Relaxed structures: Pnma GdGaO3(110) on P42/mnm TiO2(101)

1 cell of GdGaO3(110) on 2 of TiO2(101), with [001] along [10-1]; the film is strained by +3.3% and −2.2% in the plane and −0.3% along its normal. The learned potential PET-MAD placed the film on the substrate, for up to three pairs of terminations. DFT then relaxed up to 6 Å on each side of the interface, with the rest of the substrate held and the rest of the film rigid, and the same atoms of each slab alone.

The strained slab of Pnma GdGaO3(110) alone (18 Ga, 18 Gd and 54 O atoms), relaxed in r2SCAN+rVV10:
90
Lattice="0 5.4581 0 -9.175 0 0 0 0 33.6" pbc="T T F"
O -2.281 2.428 6.75
Gd -1.982 4.508 7.141
O -3.964 5.431 7.079
O -9.123 0.267 7.202
Ga -3.441 1.615 7.851
Ga -8.146 4.567 8.168
O -6.939 3.229 8.397
Gd -5.117 4.639 8.835
O -0.536 3.852 8.93
O -2.218 0.724 9.097
O -4.888 1.461 9.118
Gd -0.213 1.657 9.096
O -3.178 3.527 9.116
O -7.377 0.327 9.438
Ga -6.467 1.99 10.081
Ga -1.887 4.555 10.181
O -5.532 3.548 10.84
Gd -3.56 1.979 10.973
O -8.086 2.487 10.987
O -0.578 0.263 11.187
O -1.564 3.013 11.34
O -3.282 5.195 11.388
Gd -7.735 4.718 11.53
O -5.808 0.82 11.653
Ga -0.265 1.917 12.307
Ga -4.84 4.643 12.369
O -3.873 2.996 13.014
Gd -1.941 4.583 13.198
O -6.423 4.082 13.325
O -8.143 0.823 13.448
O -9.117 3.583 13.467
O -1.621 1.337 13.604
Gd -6.139 1.846 13.719
O -4.193 0.284 13.904
Ga -3.245 1.918 14.572
Ga -7.831 4.65 14.573
O -2.297 3.555 15.241
Gd -0.352 1.996 15.426
O -4.869 2.499 15.541
O -6.548 0.256 15.68
O -7.523 3.017 15.697
O -0.067 5.215 15.821
Gd -4.548 4.713 15.948
O -2.621 0.843 16.131
Ga -6.24 1.919 16.798
Ga -1.651 4.65 16.799
O -0.686 2.996 17.465
Gd -7.929 4.583 17.649
O -3.236 4.082 17.776
O -4.956 0.823 17.899
O -5.93 3.583 17.918
O -7.609 1.337 18.056
Gd -2.953 1.846 18.17
O -1.006 0.284 18.355
Ga -0.058 1.918 19.023
Ga -4.644 4.65 19.024
O -8.285 3.555 19.692
Gd -6.341 1.996 19.877
O -1.682 2.499 19.992
O -3.361 0.256 20.131
O -4.337 3.017 20.148
O -6.055 5.215 20.272
Gd -1.361 4.713 20.399
O -8.609 0.843 20.582
Ga -3.053 1.919 21.249
Ga -7.64 4.65 21.25
O -6.663 2.983 21.91
Gd -4.764 4.574 22.042
O -1.718 0.84 22.222
O -0.056 4.055 22.158
O -2.762 3.609 22.403
O -4.389 1.329 22.598
Gd -8.919 1.849 22.621
O -6.944 0.252 22.769
Ga -1.418 4.748 23.385
Ga -6.01 1.842 23.506
O -5.103 3.548 24.126
O -0.093 0.272 24.432
Gd -3.11 2.229 24.442
O -7.598 2.41 24.436
O -1.104 3.086 24.476
O -2.729 0.073 24.669
Gd -7.336 4.662 24.771
O -5.545 0.636 25.19
Ga -4.301 4.778 25.386
Ga -9.023 2.254 25.735
O -3.318 3.597 26.328
Gd -1.28 4.836 26.37
O -8.505 3.899 26.48
O -0.879 1.366 26.891

The interface (18 Ga, 18 Gd, 118 O and 32 Ti atoms), relaxed in r2SCAN+rVV10:
186
Lattice="0 5.4581 0 -9.175 0 0 0 0 53.76" pbc="T T F"
O -8.214 1.795 6.969
O -3.626 1.795 6.969
O -7.845 4.523 6.97
O -3.257 4.523 6.97
Ti -8.947 0.342 7.774
Ti -4.359 0.342 7.774
Ti -7.109 3.07 7.774
Ti -2.522 3.07 7.774
O -5.978 1.435 8.413
O -1.391 1.435 8.413
O -5.492 4.165 8.415
O -0.904 4.165 8.415
O -8.252 0.213 9.446
O -3.664 0.213 9.446
O -7.805 2.943 9.447
O -3.218 2.943 9.447
Ti -6.774 1.361 10.126
Ti -2.187 1.361 10.126
Ti -4.694 4.089 10.124
Ti -0.107 4.089 10.124
O -5.501 2.569 10.915
O -0.913 2.569 10.915
O -5.969 5.298 10.915
O -1.381 5.298 10.915
O -7.771 1.347 11.884
O -3.183 1.347 11.884
O -8.284 4.076 11.885
O -3.697 4.076 11.885
Ti -4.588 2.554 12.652
Ti 0 2.554 12.652
Ti -6.881 5.283 12.652
Ti -2.294 5.283 12.652
O -5.485 0.998 13.408
O -0.898 0.998 13.408
O -5.983 3.727 13.408
O -1.396 3.727 13.408
O -8.277 2.507 14.381
O -3.689 2.507 14.381
O -7.779 5.237 14.381
O -3.192 5.237 14.381
Ti -4.588 0.952 15.138
Ti 0 0.952 15.138
Ti -6.881 3.681 15.138
Ti -2.294 3.681 15.138
O -5.983 2.125 15.894
O -1.396 2.125 15.894
O -5.485 4.854 15.894
O -0.898 4.854 15.894
O -8.277 0.905 16.867
O -3.689 0.905 16.867
O -7.779 3.634 16.867
O -3.192 3.634 16.867
Ti -6.881 2.078 17.623
Ti -2.294 2.078 17.623
Ti -4.588 4.807 17.623
Ti 0 4.807 17.623
O -5.983 0.522 18.38
O -1.396 0.522 18.38
O -5.485 3.251 18.38
O -0.898 3.251 18.38
O -7.779 2.032 19.353
O -3.192 2.032 19.353
O -8.277 4.761 19.353
O -3.689 4.761 19.353
Ti -6.881 0.476 20.109
Ti -2.294 0.476 20.109
Ti -4.588 3.205 20.109
Ti 0 3.205 20.109
O -6.016 4.372 20.824
O -5.476 1.642 20.876
O -0.898 1.637 20.857
O -1.395 4.361 20.865
O -3.152 0.445 21.821
O -3.687 3.168 21.817
O -7.789 0.455 21.854
O -8.295 3.155 21.855
Ti -4.548 1.633 22.544
Ti -0.105 1.477 22.584
Ti -6.939 4.332 22.587
Ti -2.222 4.33 22.608
O -5.395 5.454 23.172
O -1.401 2.749 23.337
O -5.946 2.827 23.345
O -0.952 0.02 23.366
O -3.571 1.43 24.345
O -8.481 1.56 24.409
O -3.195 4.134 24.359
O -7.703 4.387 24.356
Ti -4.496 5.419 24.847
Ti -7.073 2.569 24.891
Ti -2.084 2.755 25.157
O -5.971 1.174 25.301
Ti -9.019 5.42 25.516
O -0.824 3.895 25.819
O -1.3 1.168 26.129
O -6.962 3.069 26.679
O -4.542 5.074 26.707
O -3.165 2.777 26.846
O -7.992 0.251 27.006
Gd -5.144 1.748 27.22
Ga -1.936 1.668 27.831
Ga -6.823 4.471 27.893
Gd -3.476 4.327 28.688
O -5.484 3.324 28.827
O -6.156 0.524 29.026
O -0.937 0.548 29.005
O -3.512 1.146 28.959
O -1.55 3.127 28.995
Gd -8.148 1.666 29.211
O -8.005 3.893 29.207
Ga -0.463 4.39 29.985
Ga -5.053 1.753 30.172
O -3.936 3.186 30.752
Gd -2.11 1.678 30.91
O -8.434 0.108 31.134
O -6.657 2.196 31.063
O -0.137 2.756 31.213
Gd -6.469 4.444 31.24
O -1.921 4.879 31.231
O -4.505 0.45 31.502
Ga -8.063 1.651 32.291
Ga -3.504 4.33 32.264
O -2.539 2.708 32.91
Gd -0.607 4.294 33.093
O -5.088 3.794 33.22
O -6.808 0.534 33.343
O -7.783 3.294 33.362
O -0.286 1.048 33.5
Gd -4.805 1.557 33.614
O -2.858 5.454 33.8
Ga -1.911 1.63 34.467
Ga -6.497 4.361 34.468
O -0.963 3.266 35.136
Gd -8.193 1.708 35.321
O -3.535 2.211 35.436
O -6.189 2.728 35.592
O -5.213 5.425 35.575
O -7.907 4.926 35.716
Gd -3.213 4.424 35.843
O -1.286 0.555 36.027
Ga -4.905 1.63 36.693
Ga -0.317 4.362 36.694
O -8.527 2.708 37.361
Gd -6.595 4.294 37.544
O -1.901 3.794 37.672
O -3.622 0.534 37.794
O -4.596 3.294 37.813
O -6.275 1.048 37.951
Gd -1.618 1.557 38.065
O -8.847 5.454 38.251
Ga -7.899 1.63 38.918
Ga -3.31 4.361 38.92
O -6.951 3.266 39.588
Gd -5.006 1.708 39.772
O -0.348 2.211 39.888
O -3.002 2.728 40.044
O -2.026 5.425 40.026
O -4.721 4.926 40.167
Gd -0.027 4.424 40.295
O -7.274 0.555 40.478
Ga -1.719 1.63 41.144
Ga -6.306 4.362 41.146
O -5.351 2.739 41.737
Gd -3.352 4.311 41.922
O -7.924 3.779 42.1
O -0.467 0.508 42.248
O -3.122 1.058 42.337
O -1.38 3.258 42.3
Gd -7.657 1.556 42.45
O -5.684 0.056 42.651
Ga -4.721 1.703 43.246
Ga -0.091 4.289 43.506
O -3.784 3.34 43.887
Gd -1.833 1.55 44.188
O -6.28 2.374 44.31
O -7.92 5.437 44.343
O -8.973 2.536 44.462
Gd -5.859 4.573 44.693
O -1.511 4.9 44.718
O -4.13 0.654 44.791
Ga -7.693 1.562 45.368
Ga -2.93 4.02 45.486
O -2.413 2.353 46.164
O -4.543 4.013 46.471
Gd -4.558 1.785 46.557
O -6.602 1.013 46.67

The strained slab of Pnma GdGaO3(110) alone (18 Ga, 18 Gd and 54 O atoms), relaxed in r2SCAN+rVV10:
90
Lattice="0 5.4581 0 -9.175 0 0 0 0 33.6" pbc="T T F"
O -3.038 2.088 6.765
Gd -5.127 1.412 6.971
O -5.126 4.614 7.071
O -7.301 0.766 7.36
Ga -2.012 1.618 8.128
Ga -6.748 4.578 8.053
O -5.634 2.597 8.744
O -8.187 3.758 8.87
Gd -3.829 4.128 8.895
O -0.798 0.608 9.074
O -3.497 0.907 9.18
O -1.776 3.179 9.172
Gd -7.907 1.596 9.332
O -5.944 5.355 9.635
Ga -0.458 4.338 10.04
Ga -5.032 1.518 10.299
O -4.072 3.129 10.91
Gd -2.089 1.623 11.086
O -6.615 2.108 11.231
O -0.09 2.706 11.307
O -8.397 5.417 11.255
O -1.85 4.835 11.404
Gd -6.402 4.343 11.614
O -4.376 0.441 11.782
Ga -8.045 1.568 12.403
Ga -3.433 4.288 12.415
O -2.475 2.652 13.082
Gd -0.544 4.238 13.265
O -5.025 3.738 13.392
O -6.745 0.478 13.515
O -7.72 3.238 13.534
O -0.223 0.992 13.672
Gd -4.742 1.501 13.786
O -2.795 5.398 13.972
Ga -1.848 1.574 14.639
Ga -6.434 4.306 14.64
O -0.9 3.21 15.309
Gd -8.13 1.652 15.493
O -3.472 2.155 15.608
O -5.15 5.37 15.747
O -6.126 2.672 15.764
O -7.844 4.87 15.888
Gd -3.15 4.368 16.015
O -1.223 0.499 16.199
Ga -4.842 1.574 16.865
Ga -0.254 4.306 16.866
O -8.464 2.652 17.533
Gd -6.532 4.238 17.716
O -1.838 3.738 17.843
O -3.558 0.478 17.966
O -4.533 3.238 17.985
O -6.212 0.992 18.123
Gd -1.555 1.501 18.237
O -8.783 5.398 18.423
Ga -7.836 1.574 19.09
Ga -3.247 4.306 19.092
O -6.888 3.21 19.76
Gd -4.943 1.652 19.944
O -0.285 2.155 20.06
O -2.939 2.672 20.215
O -1.963 5.37 20.198
O -4.657 4.87 20.34
Gd -9.139 4.368 20.467
O -7.211 0.499 20.65
Ga -1.656 1.574 21.316
Ga -6.242 4.306 21.318
O -5.287 2.683 21.91
Gd -3.289 4.255 22.094
O -7.861 3.723 22.272
O -0.404 0.453 22.42
O -3.059 1.002 22.509
O -1.317 3.202 22.472
Gd -7.594 1.5 22.622
O -5.62 0 22.823
Ga -4.657 1.647 23.419
Ga -0.028 4.233 23.678
O -3.721 3.284 24.059
Gd -1.77 1.494 24.36
O -6.217 2.318 24.482
O -7.857 5.381 24.515
O -8.91 2.481 24.634
Gd -5.795 4.517 24.865
O -1.448 4.844 24.89
O -4.067 0.599 24.963
Ga -7.63 1.506 25.54
Ga -2.867 3.964 25.658
O -2.35 2.297 26.336
O -4.479 3.958 26.643
Gd -4.495 1.729 26.729
O -6.539 0.957 26.842
